Relaxed point defects in Li3Mg2Al7Te8Sb4 (P1)

Each is one defect in a periodic cell, named by the atoms that it adds and removes. Nearby atoms may have rearranged, and its site needn't be the most stable one. Unless it was free, the lattice is the bulk crystal's, which may come from another functional.

Li in place of one Sb atom (Al14Li7Mg4Sb7Te16, charge -2), loosely relaxed in r2SCAN+rVV10:
48
Lattice="-8.6844 -0.0074 7.1919 8.6854 0.0046 7.1931 2.1741 11.5475 -0.0021" pbc="T T T"
Li 0.223 1.238 0.032
Li 0.191 3.999 1.147
Sb -1.981 5.333 2.585
Al 2.616 5.619 2.586
Te 3.949 8.301 2.565
Te -0.055 9.118 2.65
Te 0.502 1.689 2.728
Al 0.309 6.557 3.416
Li 2.297 10.354 3.397
Al 2.697 3.148 3.547
Mg -1.918 2.75 3.619
Li -2.282 10.261 3.661
Sb -4.115 6.452 6.021
Sb 4.404 6.48 5.971
Te -6.385 2.809 6.218
Te 2.309 2.79 6.219
Sb 0.082 6.44 6.164
Te 2.172 10.224 6.286
Te 6.505 10.213 6.306
Te -1.977 2.665 6.384
Te 6.753 2.75 6.38
Te -2.204 10.227 6.46
Al 2.336 5.304 7.137
Al 6.495 5.334 7.114
Mg 4.488 1.393 7.233
Al -6.253 5.387 7.169
Al -4.414 8.785 7.238
Al 4.298 8.822 7.179
Al 0.047 8.877 7.217
Al 8.691 8.9 7.231
Li 0.212 1.295 7.262
Al -2.032 5.184 7.256
Mg -4.225 1.405 7.365
Sb 2.201 5.199 9.808
Te -0.06 8.916 9.838
Te 4.284 8.966 9.794
Sb -2.377 5.214 9.854
Te 0.34 1.228 9.973
Te 4.475 1.344 10.023
Te -4.231 1.194 10.122
Al -0.135 6.349 10.605
Al 4.44 6.468 10.562
Mg -1.883 2.668 10.712
Al 2.326 2.706 10.731
Li -2.507 9.889 10.657
Li 2.121 10.21 10.807
Sb 0.096 6.445 13.337
Te 2.172 10.194 13.537

Li in place of one Sb atom (Al14Li7Mg4Sb7Te16, charge -4), loosely relaxed in r2SCAN+rVV10:
48
Lattice="-8.6844 -0.0074 7.1919 8.6854 0.0046 7.1931 2.1741 11.5475 -0.0021" pbc="T T T"
Li 0.043 3.75 1.208
Sb -1.973 5.33 2.601
Te 0.114 8.847 2.625
Te 4.342 8.824 2.622
Te 0.242 1.481 2.721
Al 2.298 3.61 3.1
Al 0.863 6.048 3.073
Al 3.7 6.089 3.123
Li 2.241 10.371 3.391
Mg -2.085 2.704 3.531
Li -2.1 10.126 3.526
Sb 0.078 6.398 6.023
Sb 4.301 6.441 6.008
Te 2.208 2.805 6.075
Te -6.502 2.733 6.244
Sb -4.371 6.367 6.209
Te -2.078 2.706 6.33
Te -2.111 10.188 6.344
Te 2.204 10.226 6.297
Te 6.551 10.223 6.341
Te 6.642 2.74 6.36
Al -2.098 5.266 7.148
Al 6.472 5.347 7.118
Al 4.332 8.836 7.145
Li 8.803 1.143 7.2
Li 0.155 1.382 7.191
Mg 4.323 1.455 7.206
Al 2.2 5.213 7.159
Al -4.313 8.815 7.222
Al 0.095 8.792 7.169
Al 8.745 8.829 7.234
Mg -4.312 1.375 7.284
Al -6.324 5.294 8.081
Sb 2.176 5.162 9.843
Sb -2.302 5.282 9.807
Te 0.052 8.94 9.802
Te 4.35 8.878 9.78
Te 0.137 1.295 9.92
Te 4.292 1.28 9.991
Te -4.475 1.391 10.021
Mg -2.127 2.681 10.712
Al -0.085 6.42 10.715
Al 4.438 6.371 10.692
Li 2.237 10.249 10.728
Li -2.21 10.251 10.686
Al 2.171 2.656 10.806
Sb 0.128 6.366 13.422
Te 2.215 10.125 13.467

Li in place of one Sb atom (Al14Li7Mg4Sb7Te16, charge +1, atomic moments summing to 0.4 μB), relaxed in r2SCAN+rVV10:
48
Lattice="-8.6844 -0.0074 7.1919 8.6854 0.0046 7.1931 2.1741 11.5475 -0.0021" pbc="T T T"
Sb 2.197 5.094 2.621
Te 4.471 8.578 2.635
Te 0.066 8.981 2.612
Te 0.179 1.126 2.697
Sb -2.174 5.206 2.805
Al 0.086 6.507 3.428
Al 2.151 2.589 3.498
Al 4.614 5.975 3.519
Mg -2.091 2.42 3.556
Li -2.203 10.13 3.586
Li 2.351 10.094 3.605
Al -2.19 5.05 5.718
Sb -4.427 6.411 6.141
Sb 0.062 6.414 6.139
Te -6.562 2.633 6.17
Te 2.103 2.647 6.175
Sb 4.372 6.386 6.229
Sb 8.646 6.368 6.241
Te 6.568 2.76 6.252
Te 6.517 10.164 6.286
Te -2.075 2.566 6.358
Te -2.174 10.165 6.393
Te 2.155 10.184 6.374
Al -6.541 5.09 7.134
Al 2.2 5.109 7.124
Li 8.662 1.28 7.191
Mg 4.371 1.355 7.153
Al -4.393 8.855 7.221
Al 0.041 8.851 7.241
Al 4.322 8.865 7.207
Al 8.712 8.861 7.182
Mg -4.388 1.363 7.299
Al 6.498 5.135 7.28
Li 0.105 1.248 7.368
Li -2.157 6.971 8.569
Sb 2.144 5.086 9.802
Te -0.086 8.604 9.848
Te 4.239 8.968 9.823
Te 4.23 1.198 9.931
Te -4.219 1.524 10.044
Te -0.132 1.532 10.022
Mg -2.131 3.525 10.648
Al 4.237 6.495 10.629
Li -2.164 10.293 10.647
Al 2.133 2.586 10.681
Al -0.248 6.003 10.718
Li 2.021 10.36 10.7
Te 2.177 10.153 13.498

Li in place of one Sb atom (Al14Li7Mg4Sb7Te16, charge +3, atomic moments summing to 0.3 μB), relaxed in r2SCAN+rVV10:
48
Lattice="-8.6844 -0.0074 7.1919 8.6854 0.0046 7.1931 2.1741 11.5475 -0.0021" pbc="T T T"
Sb 2.176 5.047 2.595
Te 4.416 8.652 2.568
Te 0.06 9.013 2.634
Te 0.094 1.145 2.743
Sb -2.128 5.186 2.763
Al 0.095 6.538 3.407
Al 2.083 2.558 3.522
Al 4.396 6.175 3.533
Li -2.241 10.119 3.55
Li 2.327 10.134 3.586
Mg -2.124 2.439 3.662
Al -2.198 5.075 5.74
Sb -4.438 6.431 6.099
Sb 0.061 6.431 6.112
Te -6.619 2.639 6.192
Te 2.132 2.647 6.177
Sb 4.374 6.401 6.218
Sb 8.664 6.396 6.305
Te -2.162 10.148 6.338
Te 2.214 10.197 6.312
Te 6.526 10.174 6.326
Te 6.58 2.67 6.384
Te -2.079 2.633 6.464
Al 2.183 5.118 7.042
Al -6.499 5.087 7.123
Al -4.417 8.888 7.14
Al 0.096 8.894 7.119
Mg -4.402 1.338 7.193
Al 6.47 5.106 7.234
Al 4.338 8.88 7.205
Al 8.72 8.911 7.228
Li 0.111 1.235 7.255
Li 8.697 1.226 7.273
Mg 4.332 1.321 7.254
Li -2.187 7.134 8.46
Sb 2.221 5.017 9.73
Te -0.16 8.781 9.771
Te 4.207 8.95 9.806
Te -0.031 1.391 9.917
Te 4.222 1.212 10.014
Te -4.418 1.322 9.958
Al 4.31 6.487 10.588
Al 2.114 2.548 10.747
Li 2.043 10.328 10.716
Mg -2.229 2.718 10.835
Li -2.29 10.261 10.779
Al 0.486 6.567 10.915
Te 2.152 10.183 13.467

Li in place of one Sb atom (Al14Li7Mg4Sb7Te16, charge -1, atomic moments summing to 0.5 μB), loosely relaxed in r2SCAN+rVV10:
48
Lattice="-8.6844 -0.0074 7.1919 8.6854 0.0046 7.1931 2.1741 11.5475 -0.0021" pbc="T T T"
Li 0.192 1.193 0.041
Li 0.117 3.878 1.116
Te 4.173 8.023 2.549
Sb -1.971 5.331 2.595
Al 2.501 5.537 2.568
Te 0.085 9.14 2.647
Te 0.438 1.63 2.758
Al 0.287 6.581 3.425
Li 2.46 10.304 3.419
Al 2.612 3.095 3.559
Li -2.195 10.233 3.647
Mg -1.965 2.748 3.652
Sb -4.188 6.439 5.955
Sb 4.393 6.462 5.997
Te -6.445 2.795 6.226
Te 2.276 2.773 6.23
Sb 0.093 6.478 6.156
Te 2.222 10.239 6.273
Te 6.544 10.213 6.321
Te -2.005 2.713 6.426
Te 6.706 2.75 6.431
Te -2.179 10.221 6.449
Al -2.082 5.265 7.126
Al 2.308 5.283 7.119
Al 6.484 5.343 7.133
Al -6.296 5.362 7.155
Al -4.351 8.744 7.213
Al 4.334 8.828 7.167
Al 0.089 8.913 7.206
Al 8.731 8.902 7.232
Li 0.178 1.31 7.255
Mg -4.264 1.414 7.343
Mg 4.439 1.383 7.284
Sb 2.188 5.203 9.784
Sb -2.277 5.309 9.781
Te 0.002 9.009 9.832
Te 4.338 8.986 9.776
Te 0.214 1.334 9.976
Te -4.296 1.19 10.104
Te 4.414 1.35 10.066
Al 4.434 6.479 10.501
Al -0.038 6.486 10.629
Al 2.261 2.716 10.744
Li -2.441 9.933 10.706
Mg -2.044 2.679 10.821
Li 2.208 10.285 10.81
Sb 0.076 6.452 13.343
Te 2.236 10.166 13.562

Li in place of one Sb atom (Al14Li7Mg4Sb7Te16, charge -3, atomic moments summing to 0.3 μB), loosely relaxed in r2SCAN+rVV10:
48
Lattice="-8.6844 -0.0074 7.1919 8.6854 0.0046 7.1931 2.1741 11.5475 -0.0021" pbc="T T T"
Li 0.23 3.874 1.337
Sb -1.962 5.323 2.637
Al 2.622 5.341 2.597
Te 4.251 8.729 2.595
Te 0.039 9.036 2.635
Te 0.298 1.419 2.748
Al 0.423 6.45 3.398
Al 2.431 2.95 3.488
Li 2.321 10.314 3.465
Mg -2.008 2.708 3.611
Li -2.174 10.216 3.563
Sb 4.413 6.481 5.917
Sb -4.153 6.542 6.083
Sb 0.102 6.451 6.148
Te -6.418 2.788 6.215
Te 2.249 2.768 6.215
Te 2.243 10.228 6.321
Te 6.549 10.214 6.327
Te -2.085 10.266 6.325
Te -2.014 2.716 6.373
Te 6.73 2.779 6.384
Al 2.35 5.308 7.13
Li 8.861 1.22 7.207
Mg 4.458 1.408 7.209
Al -6.285 5.377 7.229
Al 6.491 5.37 7.158
Al 4.357 8.796 7.192
Al 0.098 8.891 7.206
Al 8.763 8.908 7.219
Li 0.157 1.321 7.253
Mg -4.243 1.4 7.334
Al -2.06 5.255 7.26
Al -4.312 8.945 7.284
Sb 2.191 5.192 9.821
Te 0.012 8.897 9.822
Te 4.342 8.947 9.818
Sb -2.504 5.344 9.859
Te 0.209 1.271 9.965
Te 4.383 1.315 9.994
Te -4.287 1.193 10.094
Al -0.182 6.329 10.592
Al 4.448 6.439 10.613
Al 2.242 2.684 10.731
Mg -2.022 2.763 10.716
Li -2.329 10.048 10.68
Li 2.174 10.222 10.738
Sb 0.084 6.446 13.331
Te 2.202 10.218 13.46

Li in place of one Al atom (Al13Li7Mg4Sb8Te16, charge -1, atomic moments summing to 0.5 μB), loosely relaxed in r2SCAN+rVV10:
48
Lattice="-8.6844 -0.0074 7.1919 8.6854 0.0046 7.1931 2.1741 11.5475 -0.0021" pbc="T T T"
Sb 2.177 5.148 2.58
Te 0.01 8.935 2.582
Te 4.288 8.912 2.597
Te 0.137 1.256 2.684
Al -0.027 6.447 3.407
Al 4.381 6.439 3.433
Mg -2.107 2.589 3.54
Al 2.156 2.636 3.503
Li -2.266 10.111 3.496
Li 2.156 10.252 3.577
Te -6.556 2.693 6.145
Sb -4.338 6.405 6.133
Sb -0.025 6.421 6.118
Sb 4.334 6.473 6.128
Te 2.132 2.681 6.175
Te 6.654 10.234 6.236
Te 1.997 10.256 6.236
Te -2.113 2.673 6.317
Te 6.6 2.706 6.336
Te -2.23 10.153 6.284
Al 2.187 5.209 7.047
Al -6.514 5.19 7.065
Al -2.177 5.173 7.103
Al 6.483 5.227 7.089
Al 0.021 8.907 7.131
Al 8.715 8.923 7.148
Li 4.295 9.139 7.09
Li 0.003 1.236 7.214
Mg -4.351 1.315 7.17
Mg 4.384 1.3 7.168
Li 8.727 1.275 7.197
Al -4.387 8.853 7.18
Sb 2.187 5.134 9.747
Te 4.26 8.842 9.747
Sb -2.157 5.17 9.768
Sb 6.515 5.17 9.75
Te -0.004 8.933 9.759
Te 0.122 1.216 9.906
Te -4.42 1.263 9.936
Te 4.265 1.237 9.955
Al 0.007 6.451 10.597
Al 4.38 6.46 10.616
Al 2.151 2.627 10.66
Li -2.19 10.178 10.729
Mg -2.102 2.585 10.761
Li 2.213 10.171 10.774
Sb -0.004 6.437 13.311
Te 2.201 10.188 13.511

Mg in place of one Te atom (Al14Li6Mg5Sb8Te15, charge +2), relaxed in r2SCAN+rVV10:
48
Lattice="-8.6844 -0.0074 7.1919 8.6854 0.0046 7.1931 2.1741 11.5475 -0.0021" pbc="T T T"
Sb 2.237 5.141 2.458
Te 0.119 8.949 2.608
Te 0.243 1.135 2.718
Al 4.371 6.727 3.046
Mg 2.762 9.779 3.074
Mg -2.059 2.774 3.373
Al 0.055 6.383 3.38
Al 2.303 2.634 3.504
Li -2.288 10.044 3.669
Li -1.806 0.025 4.427
Sb 4.422 6.487 5.856
Te -6.506 2.595 6.099
Te 2.217 2.676 6.144
Sb -4.255 6.312 6.105
Sb 0.052 6.316 6.069
Te 2.265 10.06 6.069
Te -2.03 2.502 6.193
Te 6.615 10.155 6.223
Te 6.653 2.659 6.308
Te -2.209 10.003 6.499
Al 6.547 5.21 6.913
Al -2.094 5.035 7.021
Al -6.464 5.09 6.964
Al 2.317 5.207 6.952
Al 0.098 8.756 7.13
Al 4.45 8.815 7.11
Al 8.789 8.811 7.12
Li 0.146 1.174 7.167
Li 8.772 1.203 7.171
Mg -4.31 1.267 7.177
Mg 4.43 1.311 7.178
Al -4.318 8.525 7.641
Sb 6.54 5.329 9.594
Sb 2.296 5.095 9.67
Sb -2.162 5.237 9.664
Te 0.161 8.918 9.741
Te 4.29 8.939 9.702
Te -4.344 1.183 9.943
Te 0.183 1.234 9.863
Te 4.415 1.146 9.972
Al 0.081 6.394 10.491
Al 2.255 2.577 10.629
Al 4.389 6.476 10.579
Li -2.125 10.057 10.612
Mg -2.056 2.628 10.725
Li 2.267 10.282 10.919
Sb 0.08 6.38 13.209
Te 2.383 10.02 13.734

Mg in place of one Te atom (Al14Li6Mg5Sb8Te15, charge +4), relaxed in r2SCAN+rVV10:
48
Lattice="-8.6844 -0.0074 7.1919 8.6854 0.0046 7.1931 2.1741 11.5475 -0.0021" pbc="T T T"
Sb 2.22 5.043 2.507
Te 0.263 8.904 2.601
Te 0.068 1.231 2.767
Al 2.211 2.555 3.544
Mg -2.157 2.851 3.493
Al 0.128 6.39 3.457
Al 4.463 5.899 3.584
Mg 2.415 10.227 3.645
Li -2.364 0.255 4.659
Al -4.229 8.858 5.873
Sb -4.215 6.259 6.036
Sb 0.115 6.329 6.115
Te 2.219 2.623 6.172
Te -6.503 2.658 6.157
Sb 4.451 6.402 6.191
Te -1.961 10.202 6.239
Te -2.043 2.584 6.287
Te 6.694 2.63 6.292
Te 2.325 10.148 6.408
Te 6.66 10.147 6.432
Al -6.429 5.147 7.01
Al 6.658 5.129 7.005
Al -2.054 5.117 7.064
Al 2.28 5.103 7.057
Al 8.911 8.808 7.125
Li 8.818 1.319 7.248
Mg 4.468 1.367 7.227
Al 0.12 8.738 7.17
Li 0.129 1.303 7.255
Mg -4.335 1.387 7.267
Al 4.511 8.834 7.288
Sb 6.678 5.318 9.62
Sb 2.241 4.992 9.708
Sb -2.02 5.125 9.704
Te 0.012 8.863 9.756
Te 0.171 1.151 9.891
Te -4.429 1.112 9.992
Te 4.367 1.21 9.995
Te 4.212 8.791 9.951
Al 4.418 6.218 10.549
Li 6.526 10.048 10.532
Al 0.138 6.379 10.581
Mg -2.072 2.49 10.727
Al 2.176 2.525 10.703
Li -2.034 10.125 10.883
Li 2.066 10.246 10.856
Sb 0.116 6.392 13.262
Te 2.336 10.246 13.602

Mg in place of one Te atom (Al14Li6Mg5Sb8Te15, charge -2), loosely relaxed in r2SCAN+rVV10:
48
Lattice="-8.6844 -0.0074 7.1919 8.6854 0.0046 7.1931 2.1741 11.5475 -0.0021" pbc="T T T"
Li 2.241 10.258 1.892
Sb 2.164 5.131 2.591
Te 4.364 8.886 2.659
Te 0.045 8.952 2.698
Te 0.075 1.284 2.76
Al 2.177 2.631 3.541
Al -0.007 6.424 3.524
Al 4.352 6.387 3.513
Mg -2.182 2.662 3.646
Li -2.225 10.164 3.698
Mg 2.071 10.475 4.976
Te 2.112 2.624 6.201
Te -6.516 2.695 6.173
Sb -4.309 6.428 6.161
Sb 8.655 6.438 6.186
Sb 0.019 6.48 6.208
Sb 4.287 6.534 6.187
Te -2.054 2.615 6.409
Te 6.539 2.682 6.361
Te -1.893 10.086 6.43
Te 6.297 10.089 6.468
Al 2.174 5.167 7.041
Al -6.502 5.221 7.083
Al -2.134 5.18 7.13
Al 6.438 5.236 7.117
Li 0.069 1.027 7.199
Mg -4.319 1.215 7.164
Mg 4.34 1.218 7.19
Li 8.718 1.308 7.186
Al -4.17 8.921 7.169
Al 8.583 8.947 7.184
Al 0.775 8.995 7.224
Al 3.541 9.075 7.155
Sb 2.159 5.149 9.76
Sb -2.154 5.187 9.798
Sb 6.512 5.222 9.786
Te 4.315 8.917 9.843
Te 0.111 1.191 9.927
Te 0.018 8.964 9.893
Te -4.44 1.221 9.967
Te 4.261 1.256 9.991
Al 2.135 2.642 10.684
Al -0.01 6.489 10.667
Al 4.342 6.472 10.651
Mg -2.126 2.597 10.766
Li -2.182 10.162 10.933
Li 2.212 10.169 10.888
Te 2.202 10.149 13.611

Mg in place of one Te atom (Al14Li6Mg5Sb8Te15, charge -4), loosely relaxed in r2SCAN+rVV10:
48
Lattice="-8.6844 -0.0074 7.1919 8.6854 0.0046 7.1931 2.1741 11.5475 -0.0021" pbc="T T T"
Sb 2.178 5.143 2.647
Te 4.259 8.88 2.591
Te 0.123 1.25 2.738
Te 0.015 8.947 2.678
Al -0.026 6.493 3.492
Mg -2.142 2.619 3.56
Al 2.138 2.634 3.591
Al 4.365 6.413 3.602
Li -2.211 10.116 3.622
Li 2.161 10.231 3.736
Mg 6.385 10.124 4.816
Te 2.283 2.597 6.233
Te -6.572 2.672 6.206
Sb -4.382 6.412 6.198
Sb 0.037 6.415 6.195
Sb 4.366 6.586 6.28
Sb 8.624 6.639 6.276
Te 6.436 2.616 6.445
Te -2.045 2.725 6.358
Te -2.121 10.116 6.391
Te 2.543 10.196 6.429
Mg 4.388 0.521 7.139
Mg -4.309 1.342 7.092
Al 2.258 5.147 7.057
Al -6.633 5.223 7.11
Al 6.514 5.185 7.068
Al -4.611 8.949 7.088
Al 0.337 8.94 7.115
Al 7.789 9.406 7.122
Li 8.656 1.24 7.193
Li 0.113 1.259 7.219
Al -2.174 5.257 7.187
Al 5.15 9.215 7.21
Li -2.19 10.111 9.054
Sb 2.16 5.135 9.793
Sb -2.174 5.161 9.847
Sb 6.529 5.196 9.77
Te 0.073 8.906 9.791
Te -4.419 1.237 9.915
Te 0.099 1.254 9.946
Te 4.286 8.887 9.899
Te 4.244 1.229 10.021
Al 2.159 2.632 10.731
Al 4.364 6.429 10.683
Al -0.019 6.417 10.781
Mg -2.119 2.58 10.899
Li 2.206 10.239 10.936
Te 1.867 10.173 13.615

Mg in place of one Te atom (Al14Li6Mg5Sb8Te15, charge +1, atomic moments summing to 0.4 μB), relaxed in r2SCAN+rVV10:
48
Lattice="-8.6844 -0.0074 7.1919 8.6854 0.0046 7.1931 2.1741 11.5475 -0.0021" pbc="T T T"
Sb 2.241 5.101 2.499
Te 0.215 8.914 2.543
Te 0.229 1.01 2.765
Mg 2.957 9.485 3.086
Al 4.285 6.748 3.305
Mg -2.012 2.704 3.398
Al 0.064 6.366 3.386
Al 2.255 2.575 3.475
Li -2.191 10.047 3.465
Li 0.315 11.425 4.528
Sb 4.431 6.371 6.023
Te 2.227 2.649 6.133
Te -6.472 2.652 6.133
Sb 0.068 6.337 6.085
Sb -4.254 6.483 6.14
Te 2.325 10.036 6.094
Te -2 2.603 6.222
Te 6.594 10.114 6.189
Te 6.683 2.631 6.307
Te -2.025 10.145 6.26
Al -6.416 5.168 6.998
Al 2.282 5.159 7.023
Al 6.584 5.158 7.016
Mg 4.442 1.281 7.147
Al -2.128 5.144 7.057
Al 0.134 8.786 7.103
Al 4.466 8.759 7.144
Al 8.823 8.84 7.054
Li 0.154 1.181 7.158
Li 8.804 1.214 7.221
Mg -4.25 1.316 7.167
Al -4.291 8.865 7.511
Sb 2.243 5.099 9.719
Sb -2.256 5.282 9.711
Sb 6.541 5.28 9.674
Te 0.067 8.907 9.718
Te 4.29 8.922 9.726
Te -4.355 1.137 9.935
Te 4.39 1.188 9.944
Te 0.152 1.285 9.852
Al 0.016 6.384 10.523
Li -2.327 9.94 10.488
Al 4.372 6.455 10.62
Al 2.231 2.589 10.661
Mg -2.105 2.66 10.715
Li 2.191 10.296 10.757
Sb 0.073 6.374 13.241
Te 2.289 10.141 13.495

Mg in place of one Te atom (Al14Li6Mg5Sb8Te15, charge +3, atomic moments summing to 0.3 μB), relaxed in r2SCAN+rVV10:
48
Lattice="-8.6844 -0.0074 7.1919 8.6854 0.0046 7.1931 2.1741 11.5475 -0.0021" pbc="T T T"
Li 0.148 1.34 0.161
Sb 2.226 5.08 2.551
Te 0.239 8.897 2.598
Te 0.21 1 2.861
Al 0.062 6.363 3.424
Li -2.153 10.061 3.37
Al 2.271 2.546 3.537
Mg -2.009 2.727 3.46
Al 4.313 6.525 3.486
Mg 2.74 9.71 3.546
Li -2.059 0.038 4.622
Al -4.248 8.871 5.889
Sb -4.234 6.268 6.047
Sb 0.082 6.327 6.105
Te 2.243 2.637 6.173
Te -6.495 2.679 6.175
Sb 4.434 6.421 6.179
Te -1.963 10.207 6.237
Te -2.019 2.609 6.277
Te 6.711 2.629 6.309
Te 2.304 10.108 6.354
Te 6.619 10.148 6.403
Al 2.267 5.125 7.045
Al 6.632 5.143 7.003
Al -2.069 5.134 7.118
Al -6.449 5.175 7.056
Al 8.872 8.814 7.119
Li 0.144 1.281 7.23
Mg -4.3 1.396 7.249
Mg 4.474 1.359 7.243
Al 0.118 8.731 7.177
Al 4.481 8.821 7.321
Sb 6.611 5.241 9.635
Sb 2.187 5.019 9.707
Sb -2.221 5.261 9.76
Te 0.011 8.888 9.765
Te 0.154 1.24 9.889
Te -4.358 1.105 9.987
Te 4.397 1.205 10.018
Te 4.22 8.805 9.986
Al 4.374 6.216 10.564
Al 0.044 6.378 10.559
Al 2.205 2.55 10.71
Mg -2.095 2.61 10.733
Li -2.21 10.008 10.794
Li 2.056 10.316 10.829
Sb 0.099 6.395 13.256
Te 2.301 10.261 13.585

Mg in place of one Te atom (Al14Li6Mg5Sb8Te15, charge -1, atomic moments summing to 0.3 μB), relaxed in r2SCAN+rVV10:
48
Lattice="-8.6844 -0.0074 7.1919 8.6854 0.0046 7.1931 2.1741 11.5475 -0.0021" pbc="T T T"
Li 0.018 1.308 0.293
Li 2.212 10.234 1.892
Sb 2.142 5.074 2.602
Sb -2.142 5.185 2.608
Te 4.311 8.849 2.723
Te 0.028 8.933 2.724
Te 0.072 1.05 3.148
Al 4.338 6.32 3.545
Al 2.165 2.596 3.615
Al 0.005 6.397 3.557
Li -2.308 10.153 3.562
Mg -2.195 2.633 3.671
Mg 2.198 9.934 4.95
Sb -4.321 6.397 6.141
Te -6.6 2.672 6.213
Sb 4.36 6.53 6.217
Sb 0.016 6.57 6.234
Te 2.128 2.721 6.266
Te -2.271 10.198 6.313
Te 6.616 10.214 6.298
Te -2.095 2.667 6.432
Te 6.614 2.668 6.395
Al 4.101 9.223 6.927
Al 0.279 9.284 6.948
Al -6.502 5.187 7.085
Al 6.501 5.213 7.137
Al 2.185 5.273 7.116
Li 0.031 1.12 7.231
Mg -4.372 1.316 7.21
Mg 4.364 1.325 7.227
Al -2.127 5.227 7.155
Al -4.313 8.824 7.239
Al 8.662 8.852 7.238
Te 4.282 8.896 9.659
Te 0.078 8.984 9.693
Sb -2.145 5.197 9.811
Sb 2.161 5.151 9.817
Te 0.1 1.192 9.932
Te -4.435 1.239 9.999
Te 4.237 1.263 10.007
Al -0.009 6.539 10.621
Al 4.367 6.47 10.613
Al 2.102 2.634 10.715
Li -2.113 10.137 10.749
Mg -2.107 2.604 10.794
Li 2.229 10.163 10.824
Sb 0.004 6.415 13.339
Te 2.18 10.175 13.616

Mg in place of one Te atom (Al14Li6Mg5Sb8Te15, charge -3, atomic moments summing to 0.3 μB), loosely relaxed in r2SCAN+rVV10:
48
Lattice="-8.6844 -0.0074 7.1919 8.6854 0.0046 7.1931 2.1741 11.5475 -0.0021" pbc="T T T"
Sb 2.165 5.155 2.634
Te 0.136 1.241 2.741
Te 0.012 8.949 2.69
Te 4.295 8.907 2.658
Mg -2.151 2.587 3.527
Al -0.039 6.489 3.492
Al 2.133 2.645 3.591
Al 4.369 6.408 3.573
Li -2.216 10.119 3.633
Li 2.163 10.239 3.752
Mg 6.368 10.189 4.839
Te 2.287 2.633 6.233
Te -6.564 2.709 6.171
Sb -4.366 6.441 6.204
Sb 0.022 6.432 6.198
Te -2.052 2.711 6.327
Sb 4.383 6.547 6.255
Sb 8.601 6.583 6.253
Te 6.481 2.586 6.436
Te -2.137 10.151 6.399
Te 2.5 10.159 6.449
Mg 4.4 0.605 7.04
Mg -4.321 1.382 7.123
Al 6.5 5.144 7.088
Al 2.245 5.18 7.071
Al -6.602 5.25 7.101
Al -4.576 8.966 7.133
Li 0.11 1.249 7.197
Li 8.705 1.229 7.195
Al -2.175 5.234 7.168
Al 0.284 8.945 7.157
Al 5.084 9.129 7.242
Al 7.839 9.265 7.165
Li -2.186 10.163 9.053
Sb 2.167 5.147 9.794
Sb -2.173 5.16 9.83
Sb 6.521 5.185 9.779
Te 0.049 8.934 9.85
Te 0.101 1.243 9.925
Te 4.241 1.199 9.927
Te -4.416 1.253 9.933
Te 4.279 8.892 9.909
Al 2.163 2.62 10.68
Al 4.367 6.432 10.687
Al -0.026 6.415 10.757
Mg -2.098 2.583 10.885
Li 2.205 10.254 10.967
Te 1.883 10.152 13.655

Mg in place of one Sb atom (Al14Li6Mg5Sb7Te16, charge +1), relaxed in r2SCAN+rVV10:
48
Lattice="-8.6844 -0.0074 7.1919 8.6854 0.0046 7.1931 2.1741 11.5475 -0.0021" pbc="T T T"
Sb 2.036 5.052 2.592
Te 4.655 8.38 2.625
Te 0.145 8.967 2.582
Sb -2.126 5.211 2.733
Te -0.033 1.087 2.841
Al 4.502 5.735 3.441
Al 1.979 2.555 3.499
Al 0.071 6.547 3.501
Li 2.52 9.964 3.523
Li -2.109 10.172 3.541
Mg -2.214 2.487 3.711
Al -2.162 5.167 5.513
Sb 4.377 6.365 6.149
Te -6.646 2.65 6.195
Te 2.077 2.677 6.185
Sb -4.403 6.401 6.203
Sb 0.053 6.489 6.241
Te 6.536 2.699 6.33
Te -2.126 10.194 6.345
Te 2.241 10.179 6.291
Te 6.556 10.19 6.332
Te -2.126 2.809 6.605
Al -6.629 5.13 7.084
Al 2.227 5.137 7.131
Al 8.76 8.836 7.142
Mg 4.306 1.36 7.243
Al 6.524 5.157 7.154
Al 4.364 8.845 7.175
Li 0.062 1.232 7.304
Li 8.637 1.238 7.319
Mg -4.445 1.365 7.261
Al -4.275 8.84 7.259
Al 0.092 8.981 7.293
Mg -2.105 5.643 8.592
Sb 2.199 5.182 9.81
Te 4.363 8.951 9.8
Te 0.195 9.031 9.882
Te -4.498 1.298 10.022
Te 4.119 1.284 10.024
Te -0.226 1.63 9.975
Al -0.129 6.414 10.387
Al 4.316 6.5 10.648
Al 2.004 2.7 10.715
Li -2.143 10.154 10.726
Mg -2.513 3.21 10.753
Li 2.306 10.533 10.782
Sb -0.058 6.398 13.224
Te 2.27 10.149 13.564

Mg in place of one Sb atom (Al14Li6Mg5Sb7Te16, charge +3), loosely relaxed in r2SCAN+rVV10:
48
Lattice="-8.6844 -0.0074 7.1919 8.6854 0.0046 7.1931 2.1741 11.5475 -0.0021" pbc="T T T"
Sb 2.197 5.068 2.632
Te 4.488 8.647 2.579
Te 0.068 8.972 2.641
Te 0.155 1.154 2.695
Sb -2.157 5.17 2.782
Al 2.136 2.565 3.526
Al 4.507 6.128 3.53
Al 0.072 6.509 3.457
Li -2.234 10.129 3.518
Mg -2.104 2.365 3.642
Li 2.336 10.136 3.591
Al -2.199 4.986 5.622
Te -6.602 2.619 6.184
Te 2.1 2.626 6.188
Te 6.566 2.703 6.238
Sb -4.385 6.381 6.208
Sb 0.017 6.38 6.219
Sb 4.392 6.372 6.223
Sb 8.641 6.362 6.286
Te -2.168 10.173 6.323
Te 2.194 10.16 6.336
Te 6.52 10.156 6.323
Te -2.073 2.576 6.441
Al -6.529 5.059 7.136
Al 2.206 5.083 7.086
Al -4.381 8.89 7.147
Al 0.045 8.891 7.143
Li 8.649 1.239 7.204
Mg 4.36 1.342 7.187
Al 4.338 8.854 7.216
Al 8.707 8.872 7.216
Li 0.118 1.195 7.326
Mg -4.413 1.343 7.256
Al 6.487 5.059 7.252
Mg -2.15 6.627 8.597
Sb 2.193 5.049 9.782
Te -0.162 8.705 9.783
Te 4.192 8.943 9.83
Te 4.221 1.216 9.954
Te -4.283 1.469 10.004
Te -0.116 1.511 9.969
Al 2.115 2.556 10.717
Mg -2.195 3.262 10.654
Al 4.29 6.494 10.654
Li -2.221 10.348 10.747
Li 2.031 10.399 10.72
Al 0.084 6.298 10.813
Te 2.155 10.139 13.481
